Relaxed structures from a DFT study of these cases:
- an O vacancy near the interface of amorphous SiO2 on amorphous InGaZnO4 (model 2)
- an O vacancy with added F near the interface of amorphous SiO2 on amorphous InGaZnO4 (model 2)

They can include metastable forms and reference structures, such as a clean host or a free molecule. Learned potentials proposed many of the starting structures, and made any amorphous part.

A periodic cell (FGa20In20O149Si35Zn20, net moment 1 μB), relaxed in r2SCAN:
245
Lattice="11 0 0 0 11 0 0 0 26.7144" pbc="T T T"
In 10.991 9.044 0.045
In 8.413 5.812 0.086
O 3.528 9.061 0.148
Zn 9.019 1.173 0.226
O 6.986 1.475 0.168
O 7.235 3.985 0.544
Zn 10.732 3.523 0.605
O 6.703 6.927 0.72
O 6.814 9.508 0.881
Zn 5.904 0.19 0.996
O 9.746 10.557 0.971
Ga 2.538 10.533 1.092
Zn 2.661 7.583 1.244
O 9.723 7.815 1.266
Zn 2.346 2.557 1.736
O 3.956 6.253 1.677
O 4.22 0.07 1.774
O 9.538 2.425 1.772
O 1.429 9.192 1.799
O 1.021 4.089 2.003
O 1.615 0.855 2.146
O 9.083 5.346 2.084
In 8.495 9.249 2.249
Zn 10.704 6.578 2.338
Zn 10.561 0.745 2.432
In 7.9 3.461 2.577
In 5.718 6.681 2.571
O 1.482 6.853 2.929
O 3.516 3.337 2.983
In 2.832 5.262 3.172
O 6.603 2.023 3.339
O 7.466 7.664 3.429
Ga 4.555 10.275 3.44
O 8.938 10.847 3.515
O 6.75 5.095 3.627
Ga 1.616 8.613 3.624
O 3.524 8.769 3.677
O 6.361 10.214 3.715
In 0.062 3.637 3.788
Ga 8.49 6.014 3.82
Zn 4.824 2.409 4.002
Zn 1.915 0.856 4.248
O 0.157 1.664 4.234
Ga 7.363 0.687 4.4
O 9.146 4.109 4.394
O 4.429 6.274 4.412
O 10.058 6.78 4.411
O 3.857 0.644 4.464
O 0.903 10.041 4.601
Zn 10.082 0.128 5.132
O 1.547 4.675 5.063
Zn 6.877 8.706 5.077
Ga 5.738 5.177 5.308
Ga 3.708 7.736 5.436
O 1.789 7.806 5.523
O 8.628 1.385 5.621
O 4.594 3.657 5.595
O 5.021 9.04 5.92
O 8.309 9.601 6.042
Ga 2.778 3.641 6.095
In 0.253 6.36 6.09
O 6.644 6.782 6.115
O 6.172 0.985 6.196
O 2.356 1.83 6.235
In 9.027 3.29 6.393
O 7.05 4.282 6.391
Ga 1.079 9.513 6.44
In 4.301 0.085 6.473
O 10.982 0.009 6.925
O 3.967 6.724 7.044
O 9.547 5.366 7.141
Zn 7.855 0.45 7.248
Zn 6.117 2.732 7.181
O 2.684 9.9 7.23
Ga 7.728 5.85 7.312
Ga 0.893 1.534 7.372
O 10.878 3.064 7.399
O 10.864 8.345 7.414
Zn 5.555 7.81 7.466
Ga 9.054 8.874 7.511
O 2.81 4.135 7.859
O 8.021 2.33 8.101
O 1.069 6.14 8.183
Ga 2.964 5.953 8.345
O 8.189 7.479 8.367
O 4.382 0.651 8.539
Zn 10.956 4.567 8.632
O 8.409 10.196 8.712
Zn 3.358 2.553 8.855
O 5.42 3.086 8.945
O 5.414 8.842 9.007
O 1.675 1.506 9.05
O 7.171 5.309 9.059
In 3.49 9.75 9.147
Ga 0.649 7.844 9.201
O 2.568 7.779 9.583
Ga 8.57 2.764 9.777
Ga 8.703 6.217 9.819
Ga 5.625 4.673 9.852
O 4.093 5.717 9.854
Zn 9.923 10.622 9.895
O 0.581 9.623 9.962
O 9.922 1.56 10.12
In 7.124 9.026 10.139
O 9.475 4.429 10.175
O 10.32 7.118 10.242
In 5.275 1.286 10.337
Ga 0.655 2.066 10.441
O 1.062 3.861 10.818
O 3.818 2.748 10.853
O 3.491 10.689 11.037
O 7.339 2.159 11.084
Ga 3.578 7.138 11.122
O 7.852 7.205 11.158
O 6.162 10.613 11.313
O 8.841 9.789 11.421
Ga 2.769 4 11.604
O 6.019 4.821 11.719
In 1.551 10.167 11.744
O 5.206 7.888 11.758
Zn 10.64 4.677 11.94
O 0.831 1.126 11.983
In 9.644 7.966 12.233
In 7.8 0.434 12.338
O 2.916 5.769 12.26
O 2.695 8.403 12.36
Zn 6.402 3.238 12.52
In 4.504 9.706 12.611
In 6.542 6.593 12.688
O 10.755 6.303 12.877
Zn 1.417 7.143 13.218
O 0.265 9.075 13.309
O 2.707 3.436 13.367
O 6.267 1.739 13.527
O 10.46 3.283 13.64
In 1.232 1.952 13.82
O 8.14 7.435 13.812
O 2.113 10.851 13.869
F 8.295 4.545 14.049
O 8.411 10.964 14.168
In 3.405 5.125 14.292
O 5.348 10.445 14.281
O 5.26 6.248 14.403
Si 0.958 9.944 14.532
Si 5.547 0.953 14.775
Si 9.481 3.739 14.838
O 2.131 6.565 15.092
O 10.863 10.982 15.13
O 4.123 1.643 15.158
Si 8.172 7.773 15.401
Si 9.309 10.537 15.391
O 8.639 2.593 15.594
O 4.032 8.263 15.642
O 1.655 2.582 15.694
Si 5.296 7.263 15.714
O 9.249 8.939 15.653
O 1.472 9.004 15.73
O 6.631 8.136 15.786
O 10.16 4.668 15.983
O 6.452 1.163 16.108
Si 3.17 2.482 16.136
Si 2.515 7.831 16.052
O 3.915 4.032 16.181
O 8.54 6.577 16.401
Si 7.92 1.561 16.635
O 8.847 0.253 16.759
O 5.092 6.267 16.973
Si 9.503 5.556 17.183
Si 4.755 4.761 17.427
O 3.17 1.954 17.646
O 2.502 7.559 17.629
O 6.109 3.981 17.73
O 7.85 2.164 18.126
O 10.561 6.317 18.14
O 8.602 4.672 18.175
O 0.742 0.816 18.4
Si 7.445 3.645 18.596
O 3.799 4.751 18.701
Si 2.024 1.795 18.772
O 1.417 3.22 19.236
Si 2.583 7.944 19.197
O 9.885 9.79 19.269
O 3.009 9.476 19.469
Si 10.858 0.079 19.564
Si 10.864 6.599 19.723
O 1.153 7.561 19.824
O 3.68 7.045 19.944
O 2.901 1.109 19.95
O 7.226 3.719 20.178
Si 3.838 5.465 20.164
O 9.926 1.163 20.35
O 0.119 5.168 20.46
O 9.697 7.458 20.463
Si 2.571 10.638 20.523
Si 1.262 4.022 20.639
Si 9.298 9.023 20.62
O 0.973 10.546 20.625
O 5.263 5.307 20.84
O 2.648 4.785 21.008
O 7.705 9.09 20.969
Si 6.454 4.41 21.422
Si 9.4 0.626 21.8
O 0.994 2.899 21.772
O 9.834 10.016 21.845
O 7.778 0.575 21.906
O 3.205 10.536 21.973
Si 7.244 10.049 22.23
O 5.786 3.232 22.288
O 7.396 5.39 22.252
O 5.653 9.913 22.324
O 10.05 1.561 22.939
Si 4.394 10.619 23.039
Si 0.482 2.295 23.178
O 8.782 7.411 23.336
O 9.666 5.015 23.395
O 4.862 1.095 23.478
Si 8.283 5.868 23.513
Si 5.271 2.634 23.672
O 7.853 9.754 23.71
O 1.393 1.234 24.02
O 3.919 3.376 24.222
O 0.511 3.505 24.231
O 0.968 6.028 24.285
Si 8.871 8.665 24.364
O 3.845 9.883 24.352
Si 10.807 4.916 24.506
O 6.442 2.856 24.778
O 3.251 7.324 24.834
O 10.319 9.149 24.811
O 7.583 5.625 24.917
Si 2.065 6.383 25.419
O 5.595 8.364 25.434
Si 4.004 8.659 25.379
Si 1.202 1.276 25.649
Si 3.446 3.533 25.758
O 8.165 8.183 25.773
O 10.25 4.929 26.048
O 2.731 4.963 25.964
O 10.78 1.844 26.175
O 1.528 10.813 26.248
O 2.372 2.36 26.271
Si 6.362 2.934 26.4
Si 6.746 8.275 26.533
O 1.301 7.173 26.601
O 4.752 3.191 26.701

A periodic cell (FGa20In20O149Si35Zn20, net moment 1 μB), relaxed in r2SCAN:
245
Lattice="11 0 0 0 11 0 0 0 26.7144" pbc="T T T"
In 10.975 9.021 0.049
O 6.979 1.46 0.148
In 8.409 5.808 0.103
Zn 9.012 1.152 0.226
O 3.514 9.035 0.151
O 7.237 3.965 0.536
Zn 10.716 3.507 0.6
O 6.7 6.917 0.734
O 6.779 9.494 0.893
Zn 5.888 0.189 0.986
O 9.724 10.531 0.975
Ga 2.526 10.503 1.085
Zn 2.642 7.55 1.234
O 9.702 7.783 1.26
Zn 2.339 2.533 1.711
O 3.942 6.226 1.668
O 4.204 0.057 1.768
O 9.534 2.4 1.788
O 1.414 9.168 1.798
O 1.013 4.058 1.992
O 1.59 0.833 2.13
O 9.073 5.315 2.093
In 8.472 9.221 2.251
Zn 10.538 0.711 2.439
Zn 10.683 6.557 2.351
In 7.878 3.431 2.573
In 5.698 6.66 2.575
O 1.469 6.824 2.919
O 3.515 3.307 2.953
In 2.817 5.227 3.158
O 6.587 1.987 3.338
O 7.45 7.637 3.436
Ga 4.541 10.253 3.427
O 8.928 10.813 3.526
O 6.731 5.065 3.621
Ga 1.605 8.577 3.622
O 3.511 8.749 3.68
O 6.341 10.187 3.728
In 0.033 3.598 3.764
Ga 8.469 5.978 3.827
Zn 4.806 2.386 4
Zn 1.898 0.791 4.192
O 0.175 1.636 4.268
Ga 7.345 0.657 4.411
O 9.123 4.062 4.391
O 4.41 6.246 4.407
O 10.039 6.75 4.406
O 3.818 0.618 4.457
O 0.882 10.003 4.599
O 1.519 4.639 5.039
Zn 10.078 0.096 5.145
Zn 6.868 8.671 5.083
Ga 5.72 5.139 5.303
Ga 3.696 7.7 5.441
O 1.774 7.772 5.516
O 8.616 1.331 5.637
O 4.561 3.639 5.575
O 5.019 8.994 5.926
Ga 2.751 3.646 6.082
In 0.233 6.33 6.082
O 6.634 6.721 6.112
O 8.28 9.563 6.077
O 6.153 0.952 6.197
In 4.291 0.024 6.448
O 2.433 1.819 6.388
In 9.014 3.232 6.393
O 7.03 4.217 6.38
Ga 1.061 9.47 6.442
O 10.988 10.977 6.935
O 3.953 6.701 7.047
O 9.538 5.297 7.109
Zn 6.116 2.688 7.211
O 2.672 9.852 7.226
Zn 7.832 0.39 7.267
Ga 7.716 5.776 7.311
Ga 0.89 1.486 7.418
O 10.861 2.998 7.411
O 10.836 8.313 7.413
Zn 5.566 7.753 7.47
Ga 9.016 8.816 7.545
O 2.761 4.143 7.849
O 7.995 2.282 8.122
O 1.038 6.112 8.172
Ga 2.946 5.947 8.361
O 8.175 7.384 8.351
O 4.368 0.581 8.511
Zn 3.352 2.429 8.574
Zn 10.927 4.538 8.586
O 8.369 10.131 8.749
O 5.26 3.058 8.919
O 5.418 8.783 9.014
O 1.69 1.502 9.116
O 7.186 5.185 9.055
In 3.496 9.662 9.134
Ga 0.625 7.806 9.197
O 2.548 7.722 9.567
Ga 8.536 2.735 9.807
O 4.116 5.71 9.842
Ga 8.68 6.164 9.826
Ga 5.615 4.618 9.884
O 0.518 9.585 9.975
Zn 9.852 10.593 9.954
O 9.907 1.537 10.185
O 9.515 4.386 10.166
O 10.305 7.075 10.24
In 7.059 9.001 10.238
In 5.22 1.222 10.305
Ga 0.642 2.03 10.509
O 1.149 3.79 10.894
O 7.23 2.13 11.021
O 3.481 10.644 11.001
Ga 3.629 7.085 11.132
O 7.859 7.178 11.153
O 4.252 2.833 11.296
O 6.102 10.602 11.354
O 8.775 9.784 11.481
Ga 2.829 3.899 11.705
O 6.136 4.846 11.695
In 1.549 10.12 11.709
O 5.225 7.907 11.806
Zn 10.673 4.691 11.903
O 0.89 1.098 12.06
In 9.659 7.968 12.215
O 3.015 5.693 12.291
O 2.683 8.312 12.292
In 7.707 0.487 12.359
Zn 5.958 3.149 12.412
In 6.578 6.579 12.714
In 4.41 9.709 12.702
O 10.771 6.304 12.867
Zn 1.444 7.095 13.215
O 0.315 9.053 13.322
O 2.615 3.424 13.482
O 6.261 1.77 13.587
O 10.414 3.378 13.661
O 8.131 7.59 13.782
O 2.386 10.611 13.773
In 1.072 2 13.892
O 8.866 0.536 13.965
F 8.372 4.868 13.994
In 3.439 5.108 14.329
O 5.513 10.41 14.271
O 5.308 6.23 14.427
Si 1.141 9.884 14.485
Si 5.616 0.917 14.82
Si 9.414 3.928 14.803
O 0.142 0.057 15.03
O 2.166 6.551 15.118
Si 9.514 10.849 15.225
O 4.179 1.538 15.265
Si 8.223 7.983 15.353
O 8.401 2.902 15.516
O 9.127 9.304 15.453
Si 5.351 7.225 15.747
O 4.082 8.227 15.684
O 1.664 2.444 15.762
O 1.519 8.98 15.761
O 6.679 8.104 15.857
O 10.143 4.742 16.005
O 6.59 1.079 16.12
Si 2.56 7.804 16.092
Si 3.189 2.412 16.172
O 3.908 3.983 16.186
O 8.888 6.926 16.349
O 9.154 0.617 16.596
Si 7.995 1.735 16.57
O 5.145 6.199 16.982
Si 9.512 5.697 17.165
Si 4.7 4.725 17.456
O 3.198 1.968 17.712
O 2.54 7.544 17.671
O 5.975 3.874 17.877
O 8.357 4.944 18.004
O 7.969 2.32 18.073
O 10.589 6.244 18.23
O 0.76 0.808 18.423
Si 7.437 3.751 18.575
O 3.673 4.823 18.67
Si 2.029 1.796 18.811
Si 2.6 7.941 19.24
O 1.408 3.216 19.273
O 9.878 9.787 19.275
O 3.018 9.477 19.495
Si 10.86 0.071 19.573
Si 10.886 6.586 19.792
O 1.167 7.56 19.86
O 2.89 1.109 20.002
O 3.686 7.051 20.018
O 7.372 3.799 20.18
Si 3.827 5.458 20.161
O 9.927 1.158 20.355
O 9.712 7.457 20.503
O 0.148 5.17 20.555
Si 9.298 9.019 20.632
O 0.964 10.524 20.639
Si 2.562 10.629 20.553
Si 1.281 4.009 20.682
O 5.292 5.242 20.725
O 2.681 4.753 21.046
O 7.702 9.08 20.97
Si 6.495 4.422 21.394
Si 9.386 0.625 21.799
O 1.007 2.873 21.797
O 7.763 0.569 21.894
O 9.822 10.017 21.855
O 3.183 10.51 22.008
Si 7.233 10.042 22.224
O 5.83 3.234 22.256
O 7.343 5.446 22.273
O 5.642 9.899 22.314
O 10.027 1.558 22.944
Si 4.397 10.617 23.043
Si 0.463 2.279 23.19
O 4.878 1.102 23.438
O 9.623 5.004 23.404
O 8.78 7.418 23.357
Si 8.257 5.884 23.531
Si 5.292 2.639 23.637
O 7.836 9.759 23.71
O 1.375 1.217 24.024
O 3.934 3.372 24.191
O 0.479 3.492 24.239
O 0.939 6.016 24.271
Si 8.855 8.679 24.375
O 3.876 9.908 24.384
Si 10.777 4.906 24.504
O 6.456 2.854 24.755
O 3.215 7.34 24.803
O 10.302 9.166 24.82
O 7.563 5.645 24.939
Si 2.047 6.377 25.393
O 5.575 8.32 25.441
Si 3.992 8.65 25.378
Si 1.197 1.26 25.651
Si 3.449 3.526 25.725
O 8.148 8.205 25.784
O 2.733 4.959 25.923
O 10.233 4.918 26.051
O 10.776 1.825 26.186
O 1.525 10.796 26.244
O 2.373 2.354 26.251
Si 6.364 2.925 26.378
Si 6.726 8.261 26.541
O 1.287 7.155 26.586
O 4.753 3.185 26.672

A periodic cell (FGa20In20O149Si35Zn20, charge +1), relaxed in r2SCAN:
245
Lattice="11 0 0 0 11 0 0 0 26.7144" pbc="T T T"
In 8.399 5.79 0.085
In 10.978 9.027 0.051
Zn 9.016 1.161 0.226
O 6.982 1.458 0.168
O 3.525 9.039 0.159
O 7.243 3.956 0.543
Zn 10.727 3.514 0.592
O 6.704 6.904 0.741
Zn 5.875 0.165 0.945
O 6.777 9.479 0.899
O 9.723 10.542 0.98
Ga 2.533 10.503 1.083
Zn 2.65 7.552 1.229
O 9.717 7.806 1.287
Zn 2.353 2.539 1.69
O 3.945 6.228 1.678
O 4.208 0.064 1.773
O 9.558 2.414 1.813
O 1.426 9.17 1.806
O 1.024 4.071 1.99
O 1.594 0.841 2.128
O 9.077 5.325 2.093
In 8.474 9.231 2.25
Zn 10.695 6.556 2.336
Zn 10.547 0.709 2.431
In 7.885 3.437 2.575
In 5.704 6.658 2.576
O 1.471 6.823 2.933
O 3.489 3.296 2.985
In 2.816 5.227 3.157
O 6.597 2.009 3.37
O 7.45 7.644 3.442
Ga 4.548 10.261 3.429
O 8.935 10.817 3.534
O 6.742 5.071 3.627
Ga 1.611 8.577 3.623
In 0.03 3.583 3.738
O 3.517 8.757 3.698
O 6.345 10.196 3.742
Ga 8.478 5.99 3.82
Zn 4.809 2.391 4.007
Zn 1.908 0.782 4.162
O 0.199 1.64 4.294
Ga 7.357 0.662 4.411
O 9.139 4.064 4.397
O 4.415 6.247 4.41
O 10.04 6.755 4.42
O 3.819 0.62 4.467
O 0.891 10.001 4.603
O 1.507 4.635 5.049
Zn 10.093 0.106 5.144
Zn 6.87 8.677 5.085
Ga 5.727 5.141 5.303
Ga 3.701 7.704 5.442
O 1.776 7.77 5.529
O 8.622 1.327 5.646
O 4.562 3.649 5.584
O 5.024 8.997 5.94
Ga 2.753 3.658 6.087
In 0.237 6.326 6.079
O 6.637 6.717 6.118
O 8.274 9.565 6.092
O 6.154 0.955 6.214
O 2.47 1.831 6.441
In 9.024 3.229 6.391
O 7.039 4.213 6.378
Ga 1.068 9.469 6.443
In 4.294 0.026 6.453
O 10.998 10.977 6.936
O 3.954 6.707 7.049
O 9.546 5.292 7.11
Zn 6.127 2.689 7.213
O 2.675 9.856 7.236
Zn 7.835 0.383 7.269
Ga 7.723 5.77 7.307
Ga 0.898 1.483 7.424
O 10.864 2.99 7.423
O 10.836 8.319 7.421
Zn 5.574 7.749 7.471
Ga 9.015 8.813 7.552
O 2.76 4.156 7.856
O 8.002 2.279 8.126
O 1.033 6.114 8.168
O 8.178 7.374 8.348
Ga 2.944 5.959 8.36
O 4.38 0.567 8.523
Zn 3.348 2.421 8.546
Zn 10.931 4.536 8.586
O 8.364 10.122 8.761
O 5.254 3.054 8.915
O 5.421 8.763 9.024
O 1.695 1.494 9.125
O 7.184 5.178 9.051
In 3.506 9.653 9.136
Ga 0.619 7.806 9.196
O 2.542 7.722 9.558
Ga 8.539 2.727 9.811
O 4.121 5.719 9.836
Ga 8.675 6.16 9.824
Ga 5.61 4.616 9.877
O 0.5 9.58 9.988
Zn 9.836 10.592 9.973
O 9.912 1.534 10.198
O 9.514 4.382 10.162
O 10.298 7.072 10.235
In 5.216 1.23 10.308
In 7.05 8.997 10.253
Ga 0.649 2.022 10.516
O 1.15 3.786 10.892
O 7.224 2.125 11.017
O 3.477 10.625 11.001
Ga 3.633 7.075 11.136
O 7.852 7.171 11.15
O 4.257 2.836 11.299
O 6.089 10.608 11.344
O 8.752 9.775 11.49
Ga 2.826 3.888 11.711
O 6.137 4.848 11.683
In 1.546 10.113 11.707
O 5.225 7.911 11.814
Zn 10.671 4.687 11.901
O 0.913 1.099 12.07
In 9.653 7.963 12.216
O 3.029 5.677 12.292
O 2.673 8.29 12.274
In 7.675 0.479 12.379
Zn 5.972 3.161 12.411
In 6.577 6.573 12.719
In 4.386 9.697 12.723
O 10.77 6.304 12.854
Zn 1.442 7.085 13.219
O 0.311 9.05 13.305
O 2.602 3.416 13.482
O 6.246 1.778 13.581
O 10.399 3.407 13.642
O 8.128 7.587 13.773
O 2.414 10.556 13.761
O 8.93 0.599 13.904
In 1.033 2.019 13.899
F 8.349 4.883 13.941
O 5.538 10.416 14.248
In 3.426 5.093 14.341
O 5.299 6.211 14.414
Si 1.147 9.867 14.475
Si 5.61 0.92 14.82
Si 9.387 3.958 14.778
O 0.161 0.06 15.002
O 2.155 6.54 15.111
Si 9.524 10.886 15.183
O 4.168 1.521 15.265
Si 8.213 8.007 15.341
O 9.084 9.355 15.39
O 8.37 2.931 15.479
Si 5.34 7.213 15.734
O 4.071 8.215 15.652
O 1.653 2.44 15.758
O 6.666 8.094 15.835
O 1.5 8.961 15.752
O 10.108 4.779 15.975
O 6.598 1.084 16.105
Si 2.553 7.794 16.088
Si 3.177 2.398 16.174
O 3.897 3.97 16.179
O 8.915 6.99 16.351
O 9.172 0.662 16.548
Si 7.998 1.764 16.548
O 5.126 6.189 16.966
Si 9.495 5.729 17.154
Si 4.687 4.717 17.455
O 3.185 1.956 17.712
O 2.548 7.544 17.665
O 5.962 3.864 17.869
O 7.985 2.35 18.048
O 8.316 4.982 17.965
O 10.578 6.233 18.23
O 0.752 0.8 18.431
Si 7.431 3.771 18.559
O 3.66 4.819 18.666
Si 2.022 1.787 18.821
Si 2.599 7.936 19.239
O 1.404 3.209 19.277
O 9.87 9.784 19.284
O 3.015 9.472 19.496
Si 10.856 0.065 19.585
Si 10.881 6.58 19.793
O 1.164 7.551 19.848
O 2.888 1.101 20.008
O 3.685 7.044 20.014
O 7.379 3.813 20.163
Si 3.821 5.452 20.161
O 9.925 1.152 20.368
O 9.71 7.451 20.507
O 0.143 5.165 20.555
Si 9.295 9.013 20.641
O 0.962 10.514 20.646
Si 2.559 10.62 20.559
Si 1.277 4.005 20.685
O 5.288 5.23 20.717
O 2.677 4.749 21.048
O 7.7 9.071 20.983
Si 6.501 4.426 21.385
Si 9.385 0.617 21.813
O 1.004 2.873 21.804
O 7.763 0.562 21.913
O 9.82 10.009 21.866
O 3.18 10.5 22.015
Si 7.232 10.034 22.236
O 5.852 3.238 22.26
O 7.348 5.457 22.258
O 5.641 9.894 22.325
O 10.029 1.55 22.958
Si 4.396 10.618 23.045
Si 0.462 2.277 23.195
O 4.873 1.107 23.431
O 9.619 4.992 23.407
O 8.796 7.409 23.368
Si 8.256 5.88 23.523
Si 5.301 2.638 23.633
O 7.828 9.744 23.725
O 1.379 1.218 24.032
O 3.946 3.378 24.194
O 0.479 3.489 24.25
O 0.935 6.017 24.278
Si 8.858 8.671 24.382
O 3.885 9.918 24.398
Si 10.776 4.904 24.502
O 6.458 2.839 24.764
O 3.209 7.347 24.811
O 10.3 9.173 24.832
O 7.551 5.634 24.927
Si 2.045 6.378 25.396
O 5.576 8.309 25.447
Si 3.996 8.652 25.379
Si 1.2 1.262 25.655
Si 3.456 3.531 25.724
O 8.158 8.184 25.795
O 2.735 4.961 25.929
O 10.231 4.921 26.053
O 10.782 1.827 26.203
O 2.379 2.357 26.259
O 1.524 10.798 26.252
Si 6.364 2.919 26.382
Si 6.73 8.246 26.542
O 1.286 7.152 26.597
O 4.755 3.187 26.682

A periodic cell (FGa20In20O149Si35Zn20, charge +1), relaxed in r2SCAN:
245
Lattice="11 0 0 0 11 0 0 0 26.7144" pbc="T T T"
In 8.4 5.801 0.083
In 10.985 9.043 0.054
Zn 9.018 1.173 0.229
O 6.982 1.469 0.168
O 3.525 9.056 0.16
O 7.241 3.971 0.542
Zn 10.729 3.526 0.601
O 6.704 6.916 0.736
O 6.789 9.493 0.895
Zn 5.881 0.176 0.953
O 9.734 10.556 0.983
Ga 2.536 10.525 1.097
Zn 2.655 7.572 1.237
O 9.722 7.818 1.285
Zn 2.353 2.554 1.712
O 3.944 6.243 1.686
O 4.217 0.071 1.779
O 9.55 2.427 1.8
O 1.429 9.185 1.81
O 1.023 4.09 2.004
O 9.077 5.341 2.092
O 1.611 0.856 2.153
In 8.481 9.242 2.248
Zn 10.701 6.568 2.334
Zn 10.559 0.73 2.433
In 7.89 3.453 2.574
In 5.709 6.669 2.574
O 1.47 6.841 2.948
O 3.493 3.319 3
In 2.817 5.248 3.172
O 6.6 2.023 3.361
O 7.452 7.655 3.442
Ga 4.55 10.271 3.439
O 8.933 10.827 3.53
O 6.744 5.083 3.63
Ga 1.612 8.603 3.627
O 3.519 8.765 3.696
O 6.349 10.203 3.738
In 0.042 3.608 3.761
Ga 8.482 6.006 3.82
Zn 4.814 2.4 4.005
Zn 1.909 0.84 4.232
O 0.158 1.65 4.261
Ga 7.36 0.673 4.396
O 9.144 4.09 4.401
O 4.42 6.26 4.415
O 10.043 6.77 4.426
O 3.842 0.635 4.469
O 0.899 10.024 4.613
Zn 10.083 0.116 5.14
O 1.523 4.645 5.079
Zn 6.862 8.697 5.083
Ga 5.728 5.157 5.305
Ga 3.701 7.723 5.438
O 1.779 7.79 5.539
O 8.613 1.351 5.635
O 4.577 3.646 5.608
O 5.01 9.025 5.945
Ga 2.762 3.624 6.114
In 0.248 6.335 6.078
O 6.638 6.75 6.116
O 8.277 9.586 6.079
O 6.148 0.97 6.214
O 2.372 1.806 6.294
In 9.02 3.25 6.389
O 7.048 4.25 6.383
Ga 1.069 9.488 6.448
In 4.272 0.081 6.477
O 10.972 10.982 6.938
O 3.954 6.703 7.041
O 9.549 5.322 7.129
Zn 6.106 2.714 7.173
Zn 7.826 0.407 7.252
Ga 7.731 5.813 7.299
O 2.668 9.887 7.251
Ga 0.89 1.494 7.403
O 10.856 3.01 7.423
O 10.845 8.324 7.424
Zn 5.558 7.771 7.46
Ga 9.034 8.848 7.535
O 2.785 4.126 7.881
O 8.012 2.288 8.116
O 1.046 6.112 8.176
Ga 2.948 5.952 8.347
O 8.194 7.424 8.354
O 4.374 0.617 8.552
Zn 10.933 4.54 8.6
O 8.361 10.151 8.748
Zn 3.325 2.537 8.871
O 5.385 3.079 8.926
O 7.176 5.256 9.046
O 5.41 8.768 9.021
O 1.653 1.476 9.097
In 3.515 9.7 9.143
Ga 0.621 7.81 9.194
O 2.539 7.75 9.566
Ga 8.56 2.73 9.788
Ga 5.617 4.66 9.841
O 4.116 5.739 9.833
Ga 8.685 6.185 9.809
O 0.478 9.574 9.983
Zn 9.838 10.6 9.952
O 9.901 1.528 10.201
O 9.476 4.396 10.164
O 10.311 7.061 10.249
In 7.067 9.004 10.197
In 5.294 1.292 10.302
Ga 0.64 2.013 10.504
O 3.842 2.724 10.869
O 1.064 3.8 10.877
O 3.453 10.598 11.027
O 7.285 2.149 11.066
Ga 3.589 7.097 11.126
O 7.835 7.17 11.144
O 6.095 10.623 11.299
O 8.749 9.755 11.476
Ga 2.762 3.912 11.665
O 6.022 4.833 11.7
In 1.522 10.099 11.699
O 5.185 7.921 11.81
Zn 10.628 4.688 11.901
O 0.88 1.081 12.056
In 9.643 7.951 12.219
O 2.966 5.684 12.27
O 2.64 8.284 12.311
In 7.673 0.406 12.387
Zn 6.391 3.255 12.506
In 6.539 6.603 12.691
In 4.351 9.7 12.726
O 10.735 6.288 12.883
Zn 1.42 7.052 13.224
O 0.275 9.064 13.289
O 2.703 3.364 13.426
O 6.226 1.792 13.552
O 10.439 3.376 13.65
O 8.12 7.53 13.776
O 2.376 10.581 13.777
O 8.875 0.575 13.942
In 1.099 1.985 13.87
F 8.322 4.752 13.883
O 5.555 10.439 14.203
In 3.437 5.067 14.306
O 5.294 6.2 14.395
Si 1.113 9.86 14.469
Si 5.606 0.935 14.803
Si 9.418 3.921 14.775
O 0.134 0.046 15.021
O 2.157 6.495 15.106
Si 9.503 10.853 15.201
O 4.159 1.508 15.259
Si 8.189 7.981 15.336
O 9.089 9.308 15.375
O 8.427 2.895 15.516
O 4.047 8.209 15.607
O 1.669 2.482 15.724
Si 5.322 7.216 15.707
O 1.468 8.917 15.719
O 6.633 8.12 15.793
O 10.103 4.813 15.937
O 6.587 1.102 16.087
Si 2.538 7.769 16.064
Si 3.185 2.408 16.166
O 3.923 3.967 16.165
O 8.829 6.962 16.382
O 9.134 0.596 16.581
Si 7.997 1.733 16.568
O 5.125 6.201 16.947
Si 9.492 5.721 17.153
Si 4.703 4.724 17.442
O 2.555 7.546 17.644
O 3.176 1.96 17.699
O 5.987 3.885 17.853
O 8.37 4.924 17.99
O 7.96 2.308 18.069
O 10.584 6.255 18.205
O 0.75 0.809 18.422
Si 7.439 3.746 18.572
O 3.676 4.817 18.653
Si 2.02 1.792 18.815
Si 2.606 7.942 19.218
O 1.407 3.215 19.272
O 9.868 9.794 19.277
O 3.023 9.478 19.475
Si 10.859 0.07 19.579
Si 10.886 6.591 19.774
O 1.171 7.56 19.827
O 2.891 1.104 19.996
O 3.693 7.049 19.989
Si 3.83 5.458 20.147
O 7.369 3.795 20.173
O 9.937 1.161 20.367
O 0.146 5.174 20.533
O 9.716 7.461 20.492
Si 2.567 10.621 20.546
Si 9.299 9.021 20.637
O 0.97 10.512 20.63
Si 1.28 4.016 20.677
O 5.295 5.241 20.709
O 2.68 4.762 21.032
O 7.705 9.08 20.983
Si 6.497 4.43 21.39
Si 9.396 0.625 21.811
O 1.009 2.889 21.803
O 7.774 0.571 21.91
O 9.831 10.016 21.86
O 3.19 10.498 22
Si 7.24 10.045 22.237
O 5.835 3.253 22.267
O 7.356 5.458 22.253
O 5.649 9.906 22.329
O 10.041 1.559 22.955
Si 4.397 10.625 23.042
Si 0.472 2.291 23.196
O 4.863 1.117 23.426
O 9.627 5.003 23.406
O 8.797 7.418 23.362
Si 8.262 5.886 23.52
Si 5.29 2.648 23.64
O 7.842 9.756 23.724
O 1.387 1.233 24.037
O 3.937 3.387 24.203
O 0.488 3.503 24.249
O 0.939 6.032 24.285
Si 8.866 8.677 24.381
O 3.878 9.925 24.39
Si 10.781 4.916 24.506
O 6.45 2.847 24.766
O 3.214 7.357 24.82
O 10.309 9.175 24.831
O 7.554 5.641 24.922
Si 2.048 6.391 25.406
O 5.579 8.331 25.446
Si 3.997 8.667 25.383
Si 1.204 1.278 25.661
Si 3.454 3.543 25.735
O 8.16 8.189 25.791
O 2.735 4.974 25.939
O 10.234 4.931 26.055
O 10.784 1.843 26.2
O 2.378 2.372 26.27
O 1.528 10.815 26.262
Si 6.363 2.93 26.386
Si 6.734 8.26 26.54
O 1.29 7.165 26.607
O 4.755 3.2 26.689
